Relaxed point defects in ZrMoN2 (Pnma)

Each is one defect in a periodic cell, named by the atoms that it adds and removes. Nearby atoms may have rearranged, and its site needn't be the most stable one. Unless it was free, the lattice is the bulk crystal's, which may come from another functional.

One Zr vacancy (Mo24N48Zr23), relaxed in r2SCAN:
95
Lattice="-5.5208 -9.1534 0 0 -18.3069 0 11.0415 9.1534 10.4642" pbc="T T T"
N -4.3 -22.137 0.001
N -1.229 -14.499 0.009
N -4.3 -12.951 0.001
N -1.225 -11.436 0.022
N -1.247 -8.391 0.024
N -1.225 -5.345 0.022
N -1.229 -2.282 0.009
Mo -2.36 -22.113 0.965
Mo -2.332 -19.03 0.98
Mo -2.332 -16.058 0.98
Mo -2.36 -12.975 0.965
Mo -2.401 -9.925 0.968
Mo -2.401 -6.857 0.968
Zr 0.478 -14.644 1.579
Zr 0.497 -11.464 1.581
Zr 0.491 -8.391 1.597
Zr 0.497 -5.317 1.581
Zr 0.478 -2.137 1.579
N -0.945 -19.128 2.609
N -0.945 -15.96 2.609
N -0.869 -12.985 2.559
N -0.87 -9.918 2.557
N -0.87 -6.863 2.557
N -0.869 -3.796 2.559
N 1.948 -15.953 2.72
N 1.891 -12.975 2.658
N 1.874 -9.917 2.664
N 1.874 -6.864 2.664
N 1.891 -3.807 2.658
N 1.948 -0.828 2.72
Zr 3.267 -14.487 3.643
Zr 3.247 -11.444 3.65
Zr 3.285 -8.391 3.624
Zr 3.247 -5.337 3.65
Zr 3.267 -2.294 3.643
Zr 3.188 0.763 3.597
Mo 0.386 -19.067 4.213
Mo 0.386 -16.021 4.213
Mo 0.403 -12.962 4.252
Mo 0.395 -9.912 4.26
Mo 0.395 -6.869 4.26
Mo 0.403 -3.819 4.252
N 1.52 -17.544 5.218
N 3.989 -16.011 5.232
N 1.538 -14.483 5.233
N 3.997 -12.951 5.241
N 1.526 -11.435 5.231
N 3.983 -9.907 5.244
N 1.531 -8.391 5.23
N 3.983 -6.874 5.244
N 1.526 -5.346 5.231
N 3.997 -3.831 5.241
N 1.538 -2.298 5.233
N 3.989 -0.771 5.232
Mo 5.134 -14.489 6.19
Mo 5.137 -11.42 6.17
Mo 5.13 -8.391 6.173
Mo 5.137 -5.362 6.17
Mo 5.134 -2.293 6.19
Mo 5.126 0.763 6.184
Zr 2.281 -19.07 6.824
Zr 2.281 -16.018 6.824
Zr 2.277 -12.97 6.836
Zr 2.269 -9.914 6.833
Zr 2.269 -6.867 6.833
Zr 2.277 -3.811 6.836
N 3.635 -17.544 7.787
N 3.649 -14.495 7.809
N 3.657 -11.442 7.8
N 3.64 -8.391 7.824
N 3.657 -5.339 7.8
N 3.649 -2.286 7.809
N 6.414 -14.485 7.89
N 6.412 -11.437 7.895
N 6.398 -8.391 7.875
N 6.412 -5.345 7.895
N 6.414 -2.296 7.89
N 6.405 0.763 7.898
Zr 5.044 -16.034 8.915
Zr 5.042 -12.976 8.866
Zr 5.028 -9.914 8.865
Zr 5.028 -6.867 8.865
Zr 5.042 -3.805 8.866
Zr 5.044 -0.747 8.915
Mo 7.886 -11.444 9.521
Mo 7.859 -8.391 9.511
Mo 7.886 -5.337 9.521
Mo 7.902 -2.302 9.5
Mo 7.862 0.763 9.538
Mo 7.902 3.827 9.5
N 6.766 -15.977 10.411
N 9.747 -8.391 10.411
N 6.766 -0.804 10.411
N 6.742 -9.919 10.46
N 6.742 -6.862 10.46
